Relaxed point defects in Hf5Zr2N2 (C2/m)

Each is one defect in a periodic cell, named by the atoms that it adds and removes. Nearby atoms may have rearranged, and its site needn't be the most stable one. Unless it was free, the lattice is the bulk crystal's, which may come from another functional.

One interstitial H atom (HHf20N8Zr8), relaxed in r2SCAN with the lattice free:
37
Lattice="1.0272 -4.4412 -7.2025 -2.0543 0 14.405 -11.2928 8.8824 7.2241" pbc="T T T"
H 0.514 -3.354 -3.605
Zr -4.032 -0.005 -2.11
Hf -2.085 -2.216 -0.961
N -2.002 0 -1.009
N -7.137 2.228 -0.994
Hf -5.133 2.186 0.007
Hf -3.04 -0.001 0.97
Zr -1.1 -2.243 2.122
Hf -4.115 2.217 3.014
Hf -9.221 4.428 3
Hf -2.071 -0.013 4.217
Hf -7.185 2.219 4.203
Zr -5.062 0.002 5.069
Zr -10.16 6.698 5.137
Hf -3.112 -2.227 6.237
N -3.047 -0.002 6.184
N -8.171 2.22 6.205
Hf -8.252 4.44 6.247
Hf -1.034 0.003 7.198
Hf -6.16 2.258 7.21
Hf -4.102 0.007 8.139
N -4.149 2.22 8.214
N -9.29 4.441 8.226
Hf -9.207 6.656 8.182
Zr -2.16 -2.185 9.283
Zr -7.26 4.436 9.327
Hf -5.135 2.219 10.216
Hf -10.26 4.436 10.228
Hf -3.087 -0.005 11.394
Hf -8.205 2.217 11.405
Zr -11.22 6.64 12.298
Hf -9.245 4.448 13.483
Hf -12.313 4.445 14.424
N -5.183 2.228 15.413
N -10.3 4.439 15.438
Hf -10.235 6.666 15.381
Zr -8.285 4.443 16.553

One interstitial Fe atom (FeHf40N16Zr16), relaxed in r2SCAN with the lattice free:
73
Lattice="1.0864 -8.8605 -7.2539 9.2252 0 7.1543 -18.4504 -17.721 -14.3086" pbc="T T T"
Hf -14.345 -24.293 -17.355
Zr -12.195 -22.14 -16.511
N -10.165 -22.14 -15.4
Hf -10.254 -24.343 -15.335
N -15.299 -19.909 -15.302
Hf -10.254 -19.936 -15.335
Hf -8.148 -26.559 -14.4
Hf -8.148 -17.72 -14.4
Hf -13.291 -19.876 -14.333
Hf -11.27 -22.14 -13.42
Hf -11.181 -17.721 -13.381
N -11.261 -19.922 -13.344
N -16.455 -17.678 -13.293
Zr -9.257 -20.075 -12.184
Zr -14.409 -17.676 -12.191
Zr -9.271 -15.485 -12.24
Hf -6.944 -22.14 -11.596
Hf -7.164 -17.741 -11.407
Hf -12.28 -15.497 -11.361
Hf -5.119 -19.987 -10.201
Hf -5.104 -15.536 -10.214
Hf -10.272 -13.279 -10.176
Hf -10.269 -17.691 -10.145
Zr -2.969 -17.744 -9.325
Zr -8.118 -15.51 -9.342
Zr -3.049 -13.279 -9.332
Zr -8.13 -19.816 -9.221
N -0.932 -17.734 -8.218
N -6.091 -15.498 -8.223
Hf -1.07 -15.524 -8.19
Hf -6.13 -13.279 -8.22
N -0.998 -13.279 -8.198
N -6.091 -11.06 -8.223
Hf -1.07 -11.034 -8.19
Hf -6.181 -17.712 -8.14
Hf -4.074 -15.566 -7.214
Hf -9.24 -13.279 -7.19
Hf -4.074 -10.992 -7.214
Hf -7.119 -15.49 -6.27
N -7.154 -13.279 -6.298
Hf -2.025 -13.279 -6.251
Hf -7.119 -11.069 -6.27
N -2.063 -15.496 -6.21
N -2.063 -11.062 -6.21
Hf -1.956 -8.838 -6.227
N -7.23 -8.88 -6.139
Zr -5.141 -13.279 -5.089
Zr -0.046 -11.074 -5.086
Zr -5.184 -8.882 -5.037
Zr -0.032 -6.483 -5.03
Hf 2.088 -13.279 -4.252
Hf 2.062 -8.817 -4.253
Hf -3.055 -11.062 -4.207
Hf -3.1 -6.663 -4.213
Hf 4.121 -11.022 -3.059
Hf -1.043 -8.867 -2.991
Hf -1.317 -4.419 -3.004
Fe 1.011 -4.419 -2.375
Zr 1.107 -11.048 -2.188
Zr 6.256 -8.814 -2.171
Zr 1.095 -6.742 -2.066
N 8.294 -8.824 -1.064
Hf 3.044 -8.847 -0.986
N 3.151 -6.649 -0.994
Hf 3.074 -4.419 -0.885
Hf -0.014 -4.419 -0.056
Hf 5.16 -6.683 -0.025
Hf 2.101 -6.664 1.006
N 7.189 -6.636 0.964
N 1.997 -4.419 1.016
Hf 2.101 -2.173 1.006
Zr 4.043 -4.419 2.152
Hf 6.125 -2.175 2.942

One interstitial F atom (FHf40N16Zr16), relaxed in r2SCAN with the lattice free:
73
Lattice="1.0496 -8.8806 -7.2134 9.25 0 7.1647 -18.5 -17.7612 -14.3293" pbc="T T T"
Hf -14.379 -24.409 -17.349
Zr -12.239 -22.222 -16.502
N -10.209 -22.204 -15.393
Hf -10.308 -19.979 -15.377
Hf -10.279 -24.423 -15.331
N -15.336 -19.966 -15.326
Hf -13.35 -20.018 -14.358
Hf -11.262 -22.203 -13.422
N -11.363 -19.966 -13.391
Hf -11.314 -17.752 -13.448
N -16.456 -17.756 -13.317
Zr -9.394 -19.907 -12.346
Zr -14.455 -17.744 -12.192
Zr -9.315 -15.564 -12.244
Hf -7.054 -22.229 -11.439
Hf -7.144 -17.765 -11.37
Hf -12.306 -15.55 -11.359
F -8.725 -21.161 -10.776
Hf -5.102 -19.999 -10.199
Hf -10.306 -17.765 -10.182
Hf -5.143 -15.55 -10.193
Hf -10.253 -13.344 -10.173
Zr -2.994 -17.744 -9.36
Zr -8.134 -15.564 -9.308
Zr -3.04 -13.336 -9.303
Zr -8.055 -19.907 -9.206
N -0.993 -17.756 -8.235
Hf -1.05 -15.55 -8.158
N -6.115 -15.543 -8.191
Hf -6.199 -13.322 -8.168
N -0.986 -13.333 -8.189
N -6.119 -11.1 -8.198
Hf -1.07 -11.099 -8.161
Hf -6.135 -17.752 -8.104
Hf -4.1 -15.512 -7.194
Hf -9.256 -13.292 -7.176
Hf -4.1 -11.101 -7.194
Hf 1.07 -8.898 -7.194
Hf -7.149 -15.55 -6.229
N -2.085 -15.543 -6.196
N -7.213 -13.333 -6.198
Hf -2 -13.322 -6.219
Hf -7.13 -11.099 -6.226
N -2.081 -11.1 -6.189
N -7.259 -8.883 -6.174
Hf -2.019 -8.876 -6.241
Zr -5.16 -13.336 -5.084
Zr -0.053 -11.089 -5.07
Zr -5.201 -8.876 -5.071
Zr -0.044 -6.683 -5.095
Hf 2.054 -13.344 -4.214
Hf -3.081 -11.099 -4.204
Hf 2.083 -8.872 -4.21
Hf -3.071 -6.648 -4.203
Hf 4.131 -11.099 -3.019
Hf -1.032 -8.872 -3.013
Hf -1.145 -4.468 -2.948
Zr 1.104 -11.089 -2.153
Zr 6.252 -8.876 -2.151
Zr 1.095 -6.683 -2.127
Hf 3.069 -8.876 -0.981
N 8.31 -8.883 -1.049
N 3.124 -6.66 -1.021
Hf 3.063 -4.442 -0.965
Hf -0.019 -8.898 -0.029
Hf 5.15 -6.643 -0.029
Hf 0.007 -4.412 0.002
Hf 2.08 -6.662 0.943
N 7.177 -6.66 0.963
N 2.01 -4.443 1.006
Hf 2.108 -2.217 0.99
Zr 4.04 -4.461 2.114
Hf 6.153 -2.237 2.976

One interstitial B atom (BHf40N16Zr16), relaxed in r2SCAN with the lattice free:
73
Lattice="0.9951 -8.9106 -7.1569 9.3084 0 7.1867 -18.6167 -17.8212 -14.3734" pbc="T T T"
Hf -14.525 -24.45 -17.408
Zr -12.342 -22.274 -16.478
N -15.463 -20.036 -15.394
Hf -10.369 -24.487 -15.314
N -10.325 -22.276 -15.341
Hf -10.396 -20.046 -15.32
Hf -13.459 -20.062 -14.373
Hf -11.346 -22.256 -13.379
N -11.456 -20.036 -13.351
N -16.579 -17.815 -13.388
Hf -11.392 -17.815 -13.405
Zr -9.408 -20.024 -12.25
Zr -9.408 -15.606 -12.25
Zr -14.586 -17.815 -12.244
Hf -7.275 -22.263 -11.379
Hf -7.289 -17.815 -11.377
Hf -12.435 -15.568 -11.355
Hf -5.176 -20.062 -10.204
Hf -10.322 -17.815 -10.182
Hf -5.176 -15.568 -10.204
Hf -10.335 -13.367 -10.18
Zr -8.202 -20.024 -9.309
Zr -3.025 -17.815 -9.315
Zr -8.202 -15.606 -9.309
Zr -3.034 -13.356 -9.291
Hf -6.219 -17.815 -8.154
N -1.032 -17.815 -8.171
N -6.154 -15.593 -8.208
Hf -6.265 -13.373 -8.18
N -1.016 -13.354 -8.154
N -6.183 -11.144 -8.219
Hf -1.088 -15.583 -8.133
Hf -1.06 -11.143 -8.128
Hf -9.279 -17.815 -7.198
Hf -4.151 -15.567 -7.186
Hf -9.303 -13.359 -7.201
Hf -4.151 -11.193 -7.186
Hf -7.214 -15.583 -6.239
N -2.148 -15.593 -6.165
N -7.286 -13.354 -6.218
Hf -2.037 -13.373 -6.193
Hf -7.242 -11.143 -6.245
N -2.119 -11.144 -6.154
N -7.277 -8.904 -6.232
Hf -2.08 -8.904 -6.224
Zr -5.269 -13.356 -5.081
Zr -5.281 -8.904 -5.084
Zr -0.07 -11.147 -5.049
Zr -0.07 -6.661 -5.049
Hf 2.033 -13.367 -4.192
Hf -3.086 -11.179 -4.151
Hf 2.032 -8.904 -4.191
Hf -3.086 -6.629 -4.151
Hf 4.092 -11.179 -3.035
Hf -1.026 -8.904 -2.995
Hf -1.027 -4.441 -2.994
Zr 1.076 -11.147 -2.137
Zr 6.287 -8.904 -2.102
Zr 1.076 -6.661 -2.137
Hf 3.087 -8.904 -0.962
N 8.283 -8.904 -0.953
N 3.125 -6.664 -1.032
Hf 3.044 -4.435 -0.993
Hf -0.018 -8.904 -0.017
B 5.157 -8.904 0.001
Hf 5.157 -6.616 0.001
Hf 0.006 -4.449 -0.014
Hf 2.066 -6.666 0.942
Hf 2.094 -2.225 0.948
N 7.189 -6.664 1.033
N 2.022 -4.455 0.969
Zr 4.04 -4.453 2.105
Hf 6.182 -2.241 3.018

One interstitial C atom (CHf40N16Zr16), relaxed in r2SCAN with the lattice free:
73
Lattice="0.9991 -8.9122 -7.1581 9.2769 0 7.1781 -18.5538 -17.8245 -14.3562" pbc="T T T"
Hf -14.476 -24.454 -17.399
Zr -12.303 -22.287 -16.46
N -15.411 -20.049 -15.373
Hf -10.326 -24.5 -15.298
N -10.293 -22.29 -15.321
Hf -10.355 -20.059 -15.302
Hf -13.411 -20.056 -14.353
Hf -18.533 -17.826 -14.356
Hf -11.315 -22.271 -13.362
N -16.529 -17.826 -13.366
Hf -11.342 -17.826 -13.385
N -11.412 -20.049 -13.333
Zr -9.369 -20.038 -12.232
Zr -14.533 -17.826 -12.218
Zr -9.369 -15.614 -12.232
Hf -7.247 -22.277 -11.368
Hf -7.252 -17.826 -11.366
Hf -12.389 -15.579 -11.334
Hf -5.157 -20.073 -10.193
Hf -10.293 -17.826 -10.161
Hf -5.157 -15.579 -10.193
Hf -10.298 -13.375 -10.159
Zr -8.177 -20.038 -9.295
Zr -3.012 -17.826 -9.309
Zr -8.177 -15.614 -9.295
Zr -3.026 -13.366 -9.282
N -1.017 -17.826 -8.162
N -6.134 -15.604 -8.195
Hf -6.231 -13.381 -8.165
N -6.146 -11.148 -8.205
Hf -6.203 -17.826 -8.142
Hf -1.078 -15.593 -8.124
N -1.017 -13.363 -8.143
Hf -1.05 -11.153 -8.12
Hf -4.134 -15.597 -7.175
Hf -9.272 -13.37 -7.185
Hf -4.134 -11.139 -7.175
Hf -7.191 -15.593 -6.225
N -2.135 -15.604 -6.155
N -7.252 -13.363 -6.206
Hf -2.038 -13.381 -6.184
Hf -7.219 -11.153 -6.229
N -7.243 -8.914 -6.223
Hf -2.115 -8.914 -6.228
N -2.123 -11.148 -6.144
Zr -5.243 -13.366 -5.067
Zr -5.246 -8.914 -5.098
Zr -0.07 -11.154 -5.045
Zr -0.07 -6.674 -5.045
Hf 2.03 -13.375 -4.19
Hf 2.037 -8.914 -4.182
Hf -3.07 -11.199 -4.129
Hf -3.07 -6.629 -4.129
Hf 4.078 -11.199 -3.042
Hf -1.029 -8.914 -2.989
Hf -1.022 -4.453 -2.981
Zr 1.078 -11.154 -2.126
Zr 6.254 -8.914 -2.073
Zr 1.078 -6.674 -2.126
N 3.131 -6.68 -1.027
Hf 3.046 -4.447 -0.987
Hf 3.123 -8.914 -0.943
N 8.251 -8.914 -0.948
Hf -0.012 -8.914 -0.013
C 5.142 -8.914 0.004
Hf 5.142 -6.689 0.004
Hf 0.004 -4.458 -0.007
Hf 2.057 -6.675 0.949
N 7.154 -6.68 1.034
N 2.025 -4.465 0.972
Hf 2.086 -2.235 0.953
Zr 4.034 -4.462 2.111
Hf 6.165 -2.249 3.022

One interstitial P atom (Hf40N16PZr16), relaxed in r2SCAN with the lattice free:
73
Lattice="1.0617 -8.8785 -7.2359 9.2663 0 7.1739 -18.5326 -17.7571 -14.3477" pbc="T T T"
Hf -14.433 -24.416 -17.382
Zr -12.255 -22.264 -16.544
N -10.219 -22.196 -15.438
N -15.358 -19.972 -15.402
Hf -10.309 -19.972 -15.433
Hf -10.214 -24.401 -15.329
Hf -13.366 -19.972 -14.404
Hf -11.238 -22.197 -13.468
N -11.319 -19.972 -13.489
Hf -11.238 -17.748 -13.468
N -16.502 -17.747 -13.358
Zr -9.293 -19.972 -12.306
Zr -14.472 -17.753 -12.265
Zr -9.293 -15.554 -12.246
Hf -12.185 -19.972 -11.536
Hf -7.165 -22.199 -11.406
Hf -7.165 -17.746 -11.406
Hf -12.307 -15.535 -11.401
Hf -5.067 -19.972 -10.218
Hf -10.235 -17.755 -10.212
Hf -5.167 -15.529 -10.208
Hf -10.283 -13.329 -10.188
Zr -2.988 -17.681 -9.37
Zr -8.106 -19.972 -9.334
Zr -8.137 -15.535 -9.331
Zr -2.93 -13.56 -9.285
N -0.952 -17.749 -8.264
Hf -6.179 -17.754 -8.157
N -6.134 -15.539 -8.197
Hf -0.948 -15.543 -8.155
N -0.897 -13.327 -8.226
N -6.147 -11.094 -8.183
Hf -6.23 -13.332 -8.148
Hf -1.016 -11.094 -8.135
Hf -4.096 -15.535 -7.21
Hf -9.258 -13.278 -7.18
Hf -4.115 -11.094 -7.19
Hf -9.258 -8.91 -7.18
Hf -7.178 -15.537 -6.232
N -2.045 -15.544 -6.21
N -7.242 -13.314 -6.174
Hf -1.984 -13.331 -6.219
Hf -7.147 -11.094 -6.209
N -2.064 -11.094 -6.215
N -7.242 -8.873 -6.174
Hf -1.984 -8.856 -6.219
Zr -5.205 -13.325 -5.067
Zr -0.026 -11.094 -5.066
Zr -5.205 -8.862 -5.067
Zr -0.026 -6.634 -5.072
Hf 2.07 -13.32 -4.251
Hf 2.07 -8.868 -4.251
Hf -3.083 -11.094 -4.218
Hf -3.041 -6.653 -4.227
Hf 3.878 -11.094 -3.073
Hf -1.017 -8.858 -3.014
Hf -0.969 -4.432 -3.038
P 6.176 -11.094 -2.286
Zr 1.129 -6.652 -2.157
Zr 1.047 -11.094 -2.113
Zr 6.336 -8.628 -2.111
N 8.369 -8.86 -1.052
Hf 3.036 -8.855 -0.974
N 3.133 -6.648 -1.024
Hf 3.087 -4.434 -0.984
Hf 5.17 -6.653 -0.036
Hf 0.036 -4.372 -0.002
Hf 0.036 -0.059 -0.002
Hf 2.088 -6.651 0.942
Hf 2.131 -2.215 0.949
N 7.222 -6.644 0.964
N 2.03 -4.441 0.989
Zr 4.061 -4.435 2.083

One interstitial Cl atom (ClHf40N16Zr16), relaxed in r2SCAN with the lattice free:
73
Lattice="1.0495 -8.871 -7.2464 9.2488 0 7.1974 -18.4977 -17.742 -14.3949" pbc="T T T"
Hf -14.411 -24.39 -17.406
Zr -12.261 -22.184 -16.568
N -10.23 -22.175 -15.466
Hf -10.312 -19.944 -15.46
Hf -10.3 -24.378 -15.363
N -15.338 -19.944 -15.404
Hf -13.348 -19.944 -14.453
Hf -8.213 -22.115 -14.447
Hf -8.213 -17.772 -14.447
Hf -11.274 -22.169 -13.508
Hf -11.274 -17.719 -13.508
N -11.362 -19.944 -13.424
N -16.495 -17.722 -13.381
Zr -9.262 -19.944 -12.504
Zr -14.483 -17.693 -12.266
Zr -9.319 -15.514 -12.307
Hf -7.157 -22.179 -11.434
Hf -7.157 -17.709 -11.434
Hf -12.336 -15.517 -11.418
Cl -10.325 -19.944 -10.288
Hf -5.118 -19.944 -10.235
Hf -10.32 -17.49 -10.197
Hf -5.162 -15.498 -10.209
Hf -10.287 -13.339 -10.205
Zr -3.013 -17.704 -9.371
Zr -8.058 -19.944 -9.256
Zr -8.155 -15.512 -9.347
Zr -3.03 -13.312 -9.318
N -0.981 -17.713 -8.268
Hf -6.191 -17.723 -8.158
N -6.149 -15.509 -8.203
Hf -1.051 -15.51 -8.166
Hf -6.212 -13.293 -8.161
N -0.985 -13.293 -8.221
N -6.128 -11.073 -8.213
Hf -1.13 -11.073 -8.076
Hf -4.12 -15.505 -7.217
Hf 1.038 -13.241 -7.218
Hf -4.124 -11.073 -7.193
Hf 1.038 -8.905 -7.218
Hf -7.194 -15.512 -6.236
N -2.1 -15.505 -6.222
N -7.241 -13.302 -6.191
Hf -2.031 -13.301 -6.225
Hf -7.148 -11.073 -6.221
N -2.127 -11.073 -6.155
N -7.241 -8.844 -6.191
Hf -2.031 -8.845 -6.225
Zr -5.219 -13.32 -5.064
Zr -0.077 -11.073 -5.067
Zr -5.219 -8.826 -5.064
Zr -0.07 -6.632 -5.11
Hf 2.052 -13.275 -4.231
Hf -3.104 -11.073 -4.178
Hf 2.052 -8.87 -4.231
Hf -3.088 -6.629 -4.22
Hf 4.12 -11.073 -3.009
Hf -1.038 -8.807 -3.008
Hf -1.071 -4.655 -2.999
Zr 1.076 -11.073 -2.107
Zr 6.219 -8.834 -2.121
Zr 1.094 -6.634 -2.149
Hf 3.037 -8.853 -0.963
N 8.264 -8.853 -1.024
N 3.1 -6.637 -1.006
Hf 3.058 -4.423 -0.961
Hf 5.128 -6.641 -0.02
Hf 2.055 -6.634 0.961
N 7.149 -6.641 0.976
N 2.002 -4.424 1.014
Hf 2.107 -2.202 0.983
Zr 4.015 -4.453 2.129
Hf 5.994 -2.202 2.904

One interstitial O atom (Hf40N16OZr16, net moment 1.1 μB), relaxed in r2SCAN with the lattice free:
73
Lattice="1.0386 -8.8717 -7.1902 9.2286 0 7.1525 -18.4572 -17.7433 -14.3051" pbc="T T T"
Hf -14.353 -24.402 -17.321
Zr -12.226 -22.185 -16.469
N -10.202 -22.19 -15.356
Hf -10.288 -24.402 -15.315
N -15.35 -19.973 -15.329
Hf -10.273 -19.973 -15.323
Hf -13.336 -19.973 -14.325
Hf -11.244 -22.194 -13.401
Hf -11.244 -17.751 -13.401
N -11.332 -19.973 -13.322
N -16.454 -17.753 -13.313
Zr -9.299 -19.973 -12.259
Zr -14.438 -17.765 -12.201
Zr -9.305 -15.554 -12.222
Hf -7.158 -22.196 -11.359
Hf -7.158 -17.75 -11.359
Hf -12.322 -15.542 -11.33
O -10.29 -19.973 -10.19
Hf -5.135 -19.973 -10.174
Hf -5.125 -15.544 -10.169
Hf -10.256 -13.327 -10.159
Hf -10.278 -17.739 -10.136
Zr -8.147 -19.973 -9.275
Zr -2.997 -17.76 -9.317
Zr -8.135 -15.55 -9.286
Zr -3.027 -13.343 -9.296
N -0.973 -17.756 -8.204
N -6.113 -15.542 -8.169
Hf -1.06 -15.543 -8.162
N -0.978 -13.318 -8.193
N -6.109 -11.101 -8.182
Hf -1.021 -11.101 -8.168
Hf -6.188 -17.759 -8.131
Hf -6.183 -13.323 -8.141
Hf -4.099 -15.546 -7.178
Hf -9.232 -13.315 -7.165
Hf 1.032 -13.347 -7.173
Hf -4.092 -11.101 -7.196
Hf -9.232 -8.887 -7.165
Hf 1.032 -8.856 -7.173
Hf -7.148 -15.535 -6.196
N -2.098 -15.538 -6.18
N -7.225 -13.32 -6.174
Hf -2.015 -13.323 -6.227
Hf -7.152 -11.101 -6.213
N -2.095 -11.101 -6.196
N -7.225 -8.882 -6.174
Hf -2.015 -8.88 -6.227
Zr -0.077 -11.101 -5.075
Zr -0.076 -6.649 -5.069
Zr -5.209 -13.314 -5.048
Zr -5.209 -8.888 -5.048
Hf 2.044 -13.326 -4.204
Hf -3.079 -11.101 -4.19
Hf 2.044 -8.876 -4.204
Hf -3.093 -6.661 -4.178
Hf 4.12 -11.101 -3.027
Hf -1.027 -8.876 -3.006
Hf -1.049 -4.464 -2.983
Zr 1.094 -11.101 -2.137
Zr 6.201 -8.86 -2.144
Zr 1.093 -6.653 -2.133
Hf 3.046 -8.88 -0.988
N 8.251 -8.884 -1.04
N 3.116 -6.661 -1.017
Hf 3.041 -4.444 -0.978
Hf 5.13 -6.656 -0.026
Hf 2.057 -2.23 0.946
Hf 2.08 -6.668 0.957
N 7.131 -6.664 0.973
N 2.003 -4.449 0.992
Zr 4.019 -4.437 2.104
Hf 6.194 -2.23 2.992
